Relaxed surfaces of Hf2Ta3Si4 (Pnma)

Miller indices refer to the conventional cell with roughly a = 6.7 Å, b = 12.9 Å, c = 6.8 Å. A slab's termination, or an adsorbate's site, needn't be the most stable one. Unless it was free, the lattice is the bulk crystal's, which may come from another functional.

A (121) slab (24 Hf, 48 Si and 36 Ta atoms), relaxed in r2SCAN with the first 39 atoms held:
108
Lattice="9.5026 0 0 -0.2315 16.0681 0 0 0 26.4373" pbc="T T F"
Si 1.234 3.431 11.276
Si 5.251 8.025 11.331
Ta 6.921 10.013 11.391
Hf 3.776 2.301 11.609
Si 6.335 3.229 11.55
Hf 3.704 10.361 11.573
Si 4.767 15.836 11.635
Si 2.35 15.82 11.656
Si 5.87 12.268 11.865
Ta 5.358 5.53 11.963
Ta 3.682 13.511 12.034
Si 1.467 12.067 12.139
Ta 7.695 7.292 12.331
Ta 2.973 7.275 12.354
Ta 6.986 1.055 12.651
Si 8.456 15.039 12.723
Hf 0.701 1.334 12.928
Hf 0.628 9.394 12.892
Hf 8.571 4.283 13.007
Hf 8.412 12.29 13.043
Si 0.583 6.646 13.212
Ta 2.285 4.561 13.284
Ta 1.344 14.393 13.604
Ta 6.067 14.41 13.581
Si 7.572 9.617 13.795
Ta 5.358 8.173 13.901
Ta 3.913 0.087 13.972
Si 3.17 9.416 14.07
Hf 5.495 3.316 14.326
Si 4.272 5.848 14.3
Si 6.689 5.864 14.279
Si 2.937 2.387 14.385
Hf 5.336 11.323 14.362
Ta 2.119 11.672 14.544
Si 3.788 13.66 14.604
Si 8.037 2.186 14.659
Si 6.101 0.622 15.106
Si 0.616 5.217 15.162
Ta 2.285 7.204 15.222
Si 0.406 10.789 7.339
Ta 1.937 12.763 7.743
Si 0.136 2.507 7.768
Si 7.293 2.615 7.816
Si 1.526 6.088 7.82
Hf 8.547 5.074 8.033
Hf 8.42 13.127 7.953
Si 0.968 15.067 7.964
Ta 0.429 8.287 8.234
Si 6.094 14.731 8.177
Ta 8.463 0.18 8.343
Ta 2.763 10.187 8.547
Ta 7.683 10.133 8.613
Si 3.832 1.906 8.755
Ta 2.067 3.81 8.824
Si 5.233 9.397 9.045
Hf 5.284 12.185 9.15
Hf 5.392 4.149 9.155
Hf 3.635 7.149 9.292
Hf 3.525 15.142 9.286
Ta 6.939 7.358 9.419
Ta 1.428 1.136 9.676
Ta 6.183 1.126 9.706
Si 2.747 12.438 9.985
Ta 0.478 10.98 10.052
Ta 8.553 2.864 10.198
Si 7.772 12.21 10.285
Si 1.812 8.707 10.434
Si 7.557 5.194 10.547
Si 8.874 8.648 10.483
Hf 0.475 14.138 10.547
Hf 0.61 6.123 10.57
Ta 6.751 14.496 10.719
Si 8.669 0.399 10.807
Si 3.164 4.973 10.801
Si 1.701 0.442 15.36
Hf 8.566 7.545 15.393
Si 0.129 13.018 15.449
Hf 8.439 15.563 15.359
Si 7.209 12.998 15.545
Si 1.253 9.49 15.661
Ta 0.718 2.75 15.752
Ta 8.539 10.709 15.9
Si 6.285 9.241 15.952
Ta 3.085 4.504 16.234
Ta 7.839 4.482 16.258
Ta 2.096 14.313 16.418
Hf 5.511 6.53 16.65
Hf 5.32 14.571 16.714
Hf 3.846 1.481 16.827
Hf 3.737 9.487 16.792
Si 3.814 12.227 16.779
Ta 7.211 1.815 17.105
Si 5.44 3.714 17.178
Ta 6.259 11.484 17.399
Ta 1.36 11.582 17.383
Ta 0.804 5.443 17.615
Si 2.939 6.969 17.768
Ta 8.673 13.433 17.782
Hf 0.801 0.504 17.968
Si 8.062 6.617 17.983
Hf 0.607 8.568 17.994
Si 1.954 3.056 18.119
Si 7.522 15.622 18.07
Si 9.133 3.113 18.186
Ta 7.081 8.912 18.2
Si 3.196 15.463 18.495
Si 8.599 10.877 18.598
Si 1.405 14.033 18.924

A (201) slab (32 Hf, 64 Si and 48 Ta atoms), relaxed in r2SCAN:
144
Lattice="12.959 0 0 0 15.1344 0 0 0 27.2001" pbc="T T F"
Si 9.719 2.389 7.54
Si 9.719 13.734 7.455
Si 0.574 13.484 8.02
Si 5.905 13.484 8.02
Ta 3.24 13.231 8.249
Hf 7.866 0.424 8.255
Hf 11.572 0.424 8.255
Si 7.063 9.798 8.437
Si 12.375 9.798 8.437
Si 3.24 10.59 8.386
Si 3.24 6.604 8.482
Ta 9.719 9.632 8.668
Ta 8.107 12.187 8.708
Ta 11.331 12.187 8.708
Hf 7.592 7.174 8.881
Hf 11.847 7.174 8.881
Ta 8.133 3.713 9.151
Ta 11.305 3.713 9.151
Ta 1.634 8.543 9.153
Ta 4.846 8.543 9.153
Si 0.57 2.395 9.291
Si 5.91 2.395 9.291
Si 9.719 5.611 9.612
Ta 1.647 0.078 9.655
Ta 4.832 0.078 9.655
Ta 3.24 2.491 9.66
Hf 1.242 5.083 9.712
Hf 5.238 5.083 9.712
Si 9.719 1.643 9.802
Hf 1.225 11.655 10.018
Hf 5.255 11.655 10.018
Ta 9.719 14.104 10.142
Si 6.938 13.952 10.259
Si 12.501 13.952 10.259
Si 9.719 7.829 10.487
Si 9.719 11.366 10.512
Si 3.24 9.834 10.689
Si 3.24 13.396 10.758
Si 0.501 7.297 11.023
Si 5.978 7.297 11.023
Ta 3.24 7.131 11.155
Hf 7.68 9.573 11.17
Hf 11.758 9.573 11.17
Si 3.24 4.481 11.368
Si 6.98 3.768 11.483
Si 12.458 3.768 11.483
Si 3.24 0.567 11.56
Hf 7.706 1.057 11.58
Hf 11.733 1.057 11.58
Ta 9.719 3.595 11.556
Ta 8.097 6.046 11.689
Ta 11.341 6.046 11.689
Ta 1.588 2.467 12.029
Ta 4.892 2.467 12.029
Ta 8.093 12.65 12.108
Ta 11.345 12.65 12.108
Ta 1.614 9.096 12.584
Ta 4.866 9.096 12.584
Ta 3.24 11.579 12.631
Hf 1.202 14.06 12.597
Hf 5.278 14.06 12.597
Si 0.506 11.367 12.663
Si 5.973 11.367 12.663
Si 9.719 14.573 12.677
Si 9.719 10.629 12.814
Hf 1.227 5.545 13.083
Hf 5.253 5.545 13.083
Ta 9.719 8.012 13.12
Si 6.975 7.839 13.271
Si 12.463 7.839 13.271
Si 9.719 1.727 13.431
Si 3.24 3.679 13.648
Si 9.719 5.344 13.552
Si 3.24 7.296 13.769
Si 0.496 1.183 13.929
Si 5.984 1.183 13.929
Ta 3.24 1.011 14.081
Hf 7.706 3.478 14.117
Hf 11.732 3.478 14.117
Si 3.24 13.528 14.386
Si 3.24 9.584 14.523
Si 6.986 12.79 14.537
Si 12.453 12.79 14.537
Hf 7.681 10.097 14.603
Hf 11.757 10.097 14.603
Ta 9.719 12.578 14.569
Ta 8.093 15.06 14.616
Ta 11.345 15.06 14.616
Ta 1.614 11.506 15.092
Ta 4.866 11.506 15.092
Ta 8.067 6.555 15.171
Ta 11.371 6.555 15.171
Ta 1.618 2.976 15.511
Ta 4.862 2.976 15.511
Ta 3.24 5.428 15.644
Hf 1.226 7.966 15.621
Hf 5.253 7.966 15.621
Si 9.719 8.456 15.64
Si 0.501 5.255 15.717
Si 5.979 5.255 15.717
Si 9.719 4.541 15.832
Ta 9.719 1.891 16.045
Hf 1.201 14.584 16.03
Hf 5.279 14.584 16.03
Si 6.981 1.725 16.177
Si 12.458 1.725 16.177
Si 9.719 10.761 16.442
Si 9.719 14.323 16.512
Si 3.24 1.194 16.713
Si 3.24 12.791 16.689
Si 0.458 10.205 16.942
Si 6.021 10.205 16.942
Ta 3.24 10.053 17.058
Hf 7.704 12.502 17.182
Hf 11.734 12.502 17.182
Si 3.24 7.38 17.398
Hf 7.721 3.939 17.488
Hf 11.717 3.939 17.488
Ta 9.719 6.532 17.54
Ta 8.127 8.945 17.545
Ta 11.312 8.945 17.545
Si 3.24 3.412 17.589
Si 7.049 6.627 17.909
Si 12.389 6.627 17.909
Ta 8.113 0.48 18.047
Ta 11.325 0.48 18.047
Ta 1.654 5.309 18.049
Ta 4.826 5.309 18.049
Hf 1.112 1.849 18.32
Hf 5.367 1.849 18.32
Ta 1.628 11.97 18.492
Ta 4.852 11.97 18.492
Ta 3.24 14.525 18.532
Si 9.719 2.419 18.718
Si 9.719 13.567 18.814
Si 0.584 14.359 18.763
Si 5.896 14.359 18.763
Hf 1.387 8.598 18.946
Hf 5.093 8.598 18.946
Ta 9.719 10.926 18.952
Si 7.054 10.673 19.18
Si 12.385 10.673 19.18
Si 3.24 6.634 19.661
Si 3.24 10.423 19.745

A (132) slab (40 Hf, 80 Si and 60 Ta atoms), relaxed in r2SCAN:
180
Lattice="14.9148 0 0 2.8059 15.8229 0 0 0 27.3139" pbc="T T F"
Si 2.227 7.487 7.574
Ta 12.648 10.89 7.839
Ta 10.679 4.62 7.917
Si 11.968 2.491 8.127
Si 0.634 2.595 8.103
Si 8.369 13.831 8.168
Si 16.681 14.74 8.23
Si 6.622 6.908 8.391
Si 4.859 10.252 8.426
Ta 4.711 0.371 8.549
Ta 7.296 4.404 8.465
Si 8.612 9.924 8.535
Si 6.778 1.913 8.579
Si 2.864 2.112 8.602
Ta 9.335 2.406 8.563
Hf 2.205 4.886 8.615
Ta 10.124 12.032 8.642
Hf 3.682 12.716 8.585
Si 12.567 13.267 8.739
Hf 12.701 7.704 8.762
Hf 14.138 15.676 8.752
Ta 1.276 0.007 8.907
Si 14.595 9.73 8.936
Hf 13.712 4.468 8.993
Si 4.877 5.342 9.014
Ta 2.283 9.928 8.952
Ta 6.883 11.711 9.045
Hf 15.172 12.43 9.009
Si 6.002 14.134 8.993
Ta 4.21 7.756 9.115
Si 10.877 9.57 9.06
Hf 9.207 7.285 9.199
Hf 10.609 15.236 9.155
Ta 15.678 7.349 9.609
Ta 13.812 1.378 9.699
Ta 4.831 3.058 10.045
Si 9.193 4.633 9.99
Si 11.39 5.763 9.988
Ta 6.708 9.028 10.05
Si 9.647 0.817 10.6
Si 5.996 0.741 10.733
Ta 1.349 2.697 10.735
Si 2.354 12.01 10.696
Hf 12.702 11.011 10.753
Si 10.777 13.079 10.824
Ta 3.364 0.541 10.921
Hf 11.278 3.072 10.899
Si 15.652 5.164 10.883
Ta 16.586 14.456 10.865
Si 13.825 8.446 11.033
Ta 4.272 10.394 11.028
Hf 8.138 13.851 11.029
Hf 6.808 5.939 11.067
Si 2.664 8.318 11.093
Si 11.94 0.386 11.268
Hf 7.816 2.752 11.324
Hf 9.311 10.653 11.299
Ta 13.164 14.126 11.265
Si 0.8 0.277 11.353
Ta 11.25 8.141 11.412
Si 13.873 3.496 11.507
Hf 3.346 5.647 11.511
Ta 15.75 10.056 11.525
Si 6.685 11.409 11.505
Hf 4.726 13.517 11.486
Si 8.619 8.022 11.643
Ta 13.267 5.968 11.686
Si 4.993 7.925 11.706
Si 15.036 12.485 11.737
Ta 9.851 5.648 12.177
Ta 10.714 15.477 12.195
Si 3.28 2.9 12.311
Si 5.458 4.034 12.388
Ta 15.712 7.289 12.62
Ta 13.79 1.305 12.76
Si 11.4 10.298 13.09
Si 6.523 14.872 13.053
Ta 10.365 0.966 13.225
Si 2.897 14.77 13.213
Hf 5.357 1.321 13.327
Hf 6.794 9.273 13.322
Si 4.866 11.375 13.29
Ta 10.667 12.706 13.316
Si 9.766 3.425 13.36
Hf 0.88 4.197 13.521
Si 7.896 6.695 13.53
Ta 13.262 8.653 13.533
Hf 2.249 12.102 13.543
Ta 15.195 14.631 13.452
Si 11.712 6.594 13.652
Si 8.815 14.438 13.662
Hf 1.926 1.013 13.793
Hf 3.363 8.93 13.771
Ta 7.264 12.379 13.781
Si 12.631 14.337 13.784
Ta 5.332 6.401 13.862
Si 7.954 1.785 13.954
Hf 12.364 3.888 13.987
Ta 9.859 8.327 13.998
Si 15.661 9.657 14.024
Hf 13.733 11.759 13.992
Ta 7.356 4.243 14.089
Si 2.715 6.262 14.101
Si 9.127 10.735 14.224
Si 14.004 6.161 14.261
Ta 3.931 3.904 14.554
Ta 4.815 13.743 14.694
Si 12.263 1.175 14.926
Si 14.44 2.309 15.003
Ta 9.813 5.555 15.119
Ta 10.676 15.384 15.137
Si 5.491 8.547 15.577
Si 15.534 13.107 15.608
Ta 7.259 15.064 15.628
Si 11.908 13.01 15.671
Si 3.847 1.713 15.807
Hf 15.801 7.515 15.828
Si 13.842 9.623 15.809
Ta 4.777 10.976 15.789
Hf 17.181 15.385 15.802
Ta 9.277 12.891 15.902
Hf 9.905 2.457 15.989
Si 5.781 4.823 16.046
Si 2.006 4.932 15.961
Ta 7.363 6.906 16.049
Hf 11.216 10.379 16.015
Si 2.948 12.714 16.221
Hf 13.718 15.093 16.247
Hf 12.388 7.181 16.285
Ta 16.255 10.638 16.286
Si 6.702 12.587 16.281
Si 2.068 0.045 16.431
Hf 6.443 2.137 16.415
Ta 14.357 4.668 16.393
Ta 3.941 6.577 16.449
Si 9.749 7.953 16.49
Ta 1.457 2.512 16.579
Si 11.725 4.468 16.581
Si 3.258 9.022 16.618
Hf 7.825 10.021 16.561
Si 8.073 4.392 16.714
Si 8.528 0.576 17.324
Ta 12.89 2.151 17.269
Ta 13.818 12.005 17.264
Si 9.136 15.269 17.326
Ta 3.909 3.831 17.615
Ta 4.849 13.683 17.705
Hf 11.32 13.747 18.115
Hf 9.917 5.796 18.159
Ta 16.317 13.277 18.199
Hf 4.008 0.741 18.321
Si 14.525 6.899 18.321
Hf 5.354 8.602 18.305
Ta 13.643 9.321 18.269
Si 9.649 11.462 18.254
Si 15.65 15.691 18.3
Ta 1.53 5.203 18.407
Ta 3.329 11.105 18.362
Si 5.932 11.302 18.378
Hf 6.389 5.356 18.562
Si 7.96 7.766 18.575
Hf 7.826 13.328 18.552
Hf 0.601 0.323 18.699
Si 14.857 3.097 18.712
Si 10.943 3.296 18.735
Hf 1.929 8.316 18.729
Ta 10.403 9 18.672
Ta 10.425 0.805 18.849
Ta 8.385 2.804 18.751
Ta 13.009 4.838 18.765
Si 11.915 11.108 18.779
Si 15.668 10.78 18.888
Si 13.904 14.124 18.923
Si 3.845 6.292 19.084
Si 12.158 7.201 19.146
Si 2.172 2.615 19.211
Si 5.752 2.718 19.186
Ta 7.041 0.59 19.397
Ta 7.878 10.142 19.475
Si 3.385 13.545 19.74

A (241) slab (40 Hf, 80 Si and 60 Ta atoms), relaxed in r2SCAN:
180
Lattice="15.1344 0 0 5.8212 17.6139 0 0 0 25.7965" pbc="T T F"
Si 2.267 3.642 7.612
Si 17.375 16.485 7.705
Hf 0.517 1.272 7.801
Si 13.539 16.289 7.806
Ta 11.518 7.451 7.929
Si 16.718 12.647 8.025
Hf 7.112 1.328 8.116
Si 5.296 11.593 8.112
Si 8.273 16.983 8.121
Ta 10.931 16.577 8.237
Si 19.667 16.845 8.224
Ta 12.282 1.325 8.309
Hf 12.537 13.81 8.304
Si 7.45 4.371 8.444
Si 3.633 8.245 8.417
Si 14.042 3.235 8.495
Ta 8.874 14.565 8.465
Ta 3.609 1.622 8.641
Ta 2.473 6.014 8.618
Si 7.307 8.287 8.552
Ta 11.606 10.478 8.567
Si 6.601 13.505 8.648
Hf 18.926 14.096 8.569
Ta 15.601 14.822 8.557
Si 13.571 8.722 8.715
Si 9.598 8.902 8.768
Hf 7.889 11.029 8.839
Ta 9.055 6.368 8.921
Ta 18.109 10.761 8.886
Ta 16.154 8.411 8.972
Si 10.192 12.501 9.022
Hf 14.594 11.295 9.078
Ta 9.636 0.015 9.17
Hf 14.01 6.072 9.306
Si 3.843 4.074 9.415
Si 11.357 5.366 9.373
Hf 5.586 6.373 9.491
Hf 9.538 3.174 9.787
Ta 5.444 9.523 9.941
Si 5.519 0.713 10.083
Si 1.631 0.783 10.122
Hf 16.227 3.562 10.141
Hf 6.337 15.815 10.091
Si 10.769 14.697 10.16
Ta 14.116 1.04 10.321
Ta 6.057 3.254 10.343
Si 14.293 13.626 10.394
Ta 17.936 16.485 10.359
Si 11.384 1.316 10.622
Ta 11.416 7.947 10.576
Hf 12.986 16.161 10.64
Si 7.824 1.236 10.655
Ta 12.689 3.602 10.685
Si 16.286 6.37 10.664
Ta 5.379 12.397 10.695
Ta 9.412 16.765 10.683
Si 7.859 5.147 10.751
Si 12.744 10.186 10.757
Si 16.348 10.226 10.798
Hf 16.975 13.011 10.884
Ta 2.99 8.262 11.038
Ta 10.017 10.516 10.997
Ta 12.015 12.683 11.039
Si 15.686 15.58 11.037
Hf 8.447 13.358 11.149
Hf 7.985 8.027 11.326
Si 7.372 10.695 11.34
Si 19.21 14.48 11.284
Ta 3.562 2.034 11.437
Si 18.62 10.795 11.39
Si 12.743 6.062 11.706
Hf 14.558 8.313 11.656
Hf 3.482 5.249 11.895
Si 5.272 7.559 11.87
Si 14.574 2.781 12.217
Hf 10.075 5.57 12.239
Ta 14.49 11.535 12.183
Si 19.802 16.716 12.217
Si 10.658 2.868 12.276
Hf 9.59 0.246 12.494
Ta 8.029 3.038 12.54
Ta 6.025 0.868 12.619
Ta 15.032 5.307 12.58
Si 8.172 15.633 12.578
Hf 1.064 0.569 12.775
Si 1.728 3.336 12.835
Si 5.342 3.336 12.814
Si 10.206 8.43 12.803
Ta 12.674 1.184 12.885
Ta 6.58 5.616 12.87
Ta 5.353 9.978 12.927
Ta 14.394 14.41 12.912
Si 16.861 7.164 12.994
Si 6.591 12.258 12.982
Si 10.206 12.259 12.962
Hf 10.869 15.025 13.022
Ta 12.036 10.287 13.216
Ta 5.908 14.726 13.177
Si 9.582 17.575 13.218
Ta 19.039 12.556 13.257
Hf 17.477 15.348 13.302
Si 16.41 12.726 13.52
Ta 12.577 4.059 13.614
Hf 16.992 10.024 13.557
Si 12.493 12.813 13.579
Si 13.087 16.492 13.58
Si 6.661 8.035 13.926
Hf 8.452 10.345 13.901
Hf 12.509 7.281 14.141
Si 14.325 9.532 14.09
Si 8.448 4.799 14.407
Ta 8.371 13.56 14.359
Si 7.857 1.114 14.513
Si 4.561 4.899 14.456
Hf 3.948 7.567 14.471
Hf 3.486 2.236 14.648
Si 11.382 0.014 14.759
Ta 15.053 2.911 14.757
Ta 1.916 5.078 14.8
Ta 8.943 7.332 14.759
Hf 10.093 2.583 14.912
Si 10.72 5.368 14.999
Si 14.324 5.408 15.04
Si 4.075 10.447 15.045
Ta 6.554 3.197 15.101
Si 10.781 9.224 15.133
Ta 14.379 11.992 15.111
Si 19.243 14.358 15.142
Ta 8.343 16.443 15.113
Ta 15.652 7.647 15.221
Si 15.684 14.278 15.175
Hf 19.903 17.047 15.157
Si 12.774 1.968 15.402
Ta 14.952 16.723 15.437
Ta 5.876 12.34 15.454
Ta 12.952 14.554 15.475
Si 1.164 0.897 15.637
Hf 10.841 12.032 15.656
Si 10.302 14.811 15.674
Si 6.414 14.881 15.713
Hf 11.417 17.393 15.706
Ta 6.489 6.071 15.855
Hf 17.529 12.42 16.01
Hf 6.347 9.221 16.306
Si 15.71 10.228 16.423
Si 8.09 11.52 16.382
Hf 13.057 9.522 16.491
Ta 17.431 15.579 16.627
Hf 12.474 4.299 16.718
Si 1.741 3.093 16.774
Ta 10.913 7.183 16.825
Ta 8.958 4.833 16.91
Ta 18.012 9.226 16.876
Hf 4.045 4.565 16.957
Si 2.335 6.692 17.029
Si 5.332 2.089 17.148
Si 13.496 6.872 17.081
Ta 11.467 0.772 17.24
Hf 8.141 1.498 17.228
Ta 15.462 5.116 17.229
Si 4.626 7.307 17.244
Ta 9.46 9.58 17.179
Ta 8.324 13.972 17.155
Ta 3.059 1.029 17.332
Si 13.026 12.359 17.302
Si 8.3 7.349 17.38
Si 4.483 11.223 17.353
Hf 14.53 1.784 17.493
Ta 14.786 14.269 17.487
Si 13.222 16.363 17.573
Ta 6.824 16.631 17.559
Si 6.637 4.001 17.684
Hf 4.821 14.266 17.68
Si 9.481 16.225 17.675
Si 10.35 2.947 17.771
Ta 15.55 8.143 17.868
Hf 11.416 14.322 17.996
Si 19.35 16.919 17.99
Si 15.514 16.723 18.091
Si 9.666 11.952 18.185

A (011) slab (16 Hf, 32 Si and 24 Ta atoms), relaxed in r2SCAN:
72
Lattice="6.637 0 0 0 14.6351 0 0 0 26.1491" pbc="T T F"
Si 4.419 2.473 7.449
Si 5.536 9.79 7.449
Hf 6.558 4.215 7.733
Si 1.299 6.53 7.69
Hf 3.398 11.533 7.733
Si 2.019 13.848 7.69
Hf 3.282 4.717 8.608
Ta 5.547 7.007 8.613
Hf 0.036 12.034 8.608
Ta 4.408 14.325 8.613
Ta 2.388 1.712 8.839
Ta 0.93 9.029 8.839
Si 0.309 0.095 9.064
Si 3.01 7.412 9.064
Ta 5.577 2.191 9.758
Ta 4.378 9.508 9.758
Si 1.181 3.593 10.049
Si 2.137 10.91 10.049
Si 5.5 4.724 10.096
Si 4.455 12.041 10.096
Ta 1.072 6.132 10.402
Ta 2.247 13.449 10.402
Si 3.62 0.92 10.881
Si 6.335 8.237 10.881
Ta 4.332 6.631 11.268
Ta 5.623 13.949 11.268
Ta 1.112 1.279 11.525
Ta 2.206 8.597 11.525
Hf 3.343 3.611 11.687
Hf 6.612 10.929 11.687
Si 5.305 1.734 12.393
Si 4.651 9.052 12.393
Hf 0.053 4.099 12.613
Hf 3.265 11.416 12.613
Si 2.164 6.053 12.662
Si 1.154 13.37 12.662
Hf 3.372 0.059 13.536
Si 4.473 5.422 13.487
Hf 6.584 7.376 13.536
Si 5.483 12.74 13.487
Si 1.986 2.423 13.756
Si 1.332 9.741 13.756
Hf 0.025 0.546 14.462
Hf 3.294 7.864 14.462
Ta 4.431 2.878 14.624
Ta 5.525 10.196 14.624
Ta 2.305 4.844 14.881
Ta 1.014 12.161 14.881
Si 0.302 3.238 15.268
Si 3.017 10.555 15.268
Ta 5.565 5.343 15.747
Ta 4.39 12.661 15.747
Si 4.5 0.565 16.1
Si 1.137 6.751 16.053
Si 5.456 7.882 16.1
Si 2.182 14.069 16.053
Ta 2.259 1.966 16.391
Ta 1.06 9.284 16.391
Si 3.627 4.063 17.085
Si 6.328 11.38 17.085
Ta 5.707 2.446 17.31
Ta 4.249 9.763 17.31
Ta 1.09 4.468 17.536
Hf 3.355 6.758 17.541
Ta 2.229 11.785 17.536
Hf 6.601 14.076 17.541
Hf 0.079 7.26 18.416
Hf 3.239 14.577 18.416
Si 5.338 4.945 18.459
Si 4.618 12.262 18.459
Si 1.101 1.685 18.7
Si 2.218 9.002 18.7

A (221) slab (32 Hf, 64 Si and 48 Ta atoms), relaxed in r2SCAN:
144
Lattice="14.5597 0 0 -3.0255 14.8289 0 0 0 25.867" pbc="T T F"
Hf 0.313 0.547 7.77
Si 7.253 6.082 7.779
Si 11.496 5.001 7.93
Si 12.322 1.199 8.004
Ta 12.085 11.907 8.033
Ta 3.461 9.478 8.094
Si -0.928 9.899 8.054
Si -0.573 13.629 8.109
Hf -1.117 7.017 8.197
Ta 13.491 3.532 8.32
Ta 6.886 0.935 8.437
Si 8.701 2.637 8.513
Si 9.862 10.771 8.53
Ta 9.746 13.452 8.511
Si 10.807 7.14 8.63
Ta 5.277 7.359 8.739
Hf 8.367 8.423 8.695
Si 4.566 1.712 8.808
Si 5.898 9.855 8.826
Si 3.755 5.234 8.966
Hf 4.665 12.319 9.014
Hf 9.89 0.118 9.084
Ta 9.146 5.092 9.172
Hf 6.185 3.956 9.261
Si 2.177 11.287 9.319
Ta 1.916 13.9 9.339
Si 1.05 2.628 9.387
Si 2.811 7.359 9.387
Ta 0.854 8.954 9.553
Ta 7.634 11.601 9.626
Ta 11.167 2.925 9.702
Si -2.437 13.744 9.817
Hf 1.059 5.329 9.924
Ta 2.464 0.608 10.02
Hf 11.897 9.228 10.093
Si 7.157 6.523 10.157
Hf -0.405 11.823 10.244
Si 4.362 14.517 10.425
Ta 12.071 5.635 10.526
Hf 13.466 0.855 10.658
Ta 3.39 3.273 10.654
Si -0.595 7.312 10.795
Ta 3.838 9.484 10.772
Si 9.256 9.826 10.791
Si 8.55 13.665 10.772
Si 13.586 3.615 10.85
Ta 10.573 12.085 10.9
Ta 9.66 7.183 11.109
Hf 8.338 2.273 11.236
Ta 5.375 1.176 11.312
Si 5.652 11.221 11.276
Si 10.778 0.992 11.495
Si 10.038 4.478 11.501
Hf 4.666 6.13 11.524
Hf 6.846 8.737 11.634
Si 1.515 10.325 11.579
Si 0.791 13.865 11.684
Si 5.831 3.585 11.9
Hf 3.165 12.525 11.929
Ta 6.196 13.644 11.904
Ta 1.867 7.633 11.973
Ta 0.949 2.708 12.24
Si 2.281 5.037 12.282
Ta 7.688 5.271 12.26
Si -2.076 11.175 12.299
Si 3.032 1.201 12.438
Si 12.064 7.526 12.367
Ta 8.139 11.545 12.486
Ta -0.571 9.185 12.628
Hf -1.885 13.96 12.588
Si 7.215 0.255 12.841
Hf 11.961 3.02 12.926
Hf -0.427 5.571 12.941
Si 4.319 8.336 13.026
Ta 9.079 14.235 13.239
Hf 10.394 9.46 13.279
Si 8.502 7.39 13.429
Ta 0.37 11.875 13.381
Si 14.03 1.065 13.5
Ta 3.846 3.32 13.607
Si 9.254 3.554 13.585
Ta 10.585 5.883 13.627
Si 10.585 12.245 13.568
Ta 9.668 0.958 13.894
Hf 5.344 10.895 13.938
Si 5.703 5.006 13.967
Ta 2.313 9.776 13.963
Si 7.718 9.555 14.183
Hf 1.662 14.683 14.233
Hf 6.868 2.461 14.343
Si 6.993 13.095 14.288
Si 1.496 4.113 14.366
Si 0.756 7.599 14.372
Hf 3.196 6.318 14.631
Ta 6.159 7.415 14.555
Si 2.857 12.199 14.591
Ta 1.874 1.408 14.758
Si 12.508 4.976 15.017
Ta -2.065 11.335 14.967
Si 12.129 1.279 15.072
Si -0.041 9.755 15.095
Si -0.747 13.595 15.076
Ta 4.67 13.936 15.095
Ta 8.144 5.319 15.213
Hf 12.628 7.736 15.21
Ta -0.537 2.956 15.341
Si 4.147 8.903 15.442
Hf 8.914 11.597 15.623
Si 4.377 2.068 15.71
Ta 9.071 7.983 15.847
Hf 11.171 14.192 15.774
Hf 10.476 3.262 15.943
Si 10.945 9.676 16.05
Ta 0.367 5.666 16.165
Ta 0.875 11.819 16.241
Ta 7.655 14.466 16.314
Si 8.723 1.233 16.48
Si 10.484 5.963 16.48
Ta 6.593 9.52 16.528
Si 6.332 12.133 16.548
Hf 5.35 4.635 16.606
Ta 2.388 3.499 16.695
Hf 1.644 8.473 16.783
Si 7.779 3.357 16.901
Hf 3.844 11.101 16.853
Si 2.611 13.565 17.041
Ta 6.257 1.232 17.128
Si 6.969 6.879 17.059
Hf 3.167 0.168 17.172
Si 0.727 1.451 17.237
Si -1.354 12.649 17.337
Si 2.833 5.954 17.354
Ta 4.648 7.656 17.43
Ta -1.238 9.968 17.356
Ta 12.603 5.059 17.547
Hf 12.651 1.574 17.67
Si 9.082 9.791 17.758
Ta 10.984 11.513 17.834
Si 9.437 13.521 17.813
Ta 5.048 13.942 17.773
Si 0.038 3.59 17.937
Si -0.788 7.392 17.863
Si 4.281 2.509 18.088
Hf 11.221 8.044 18.097
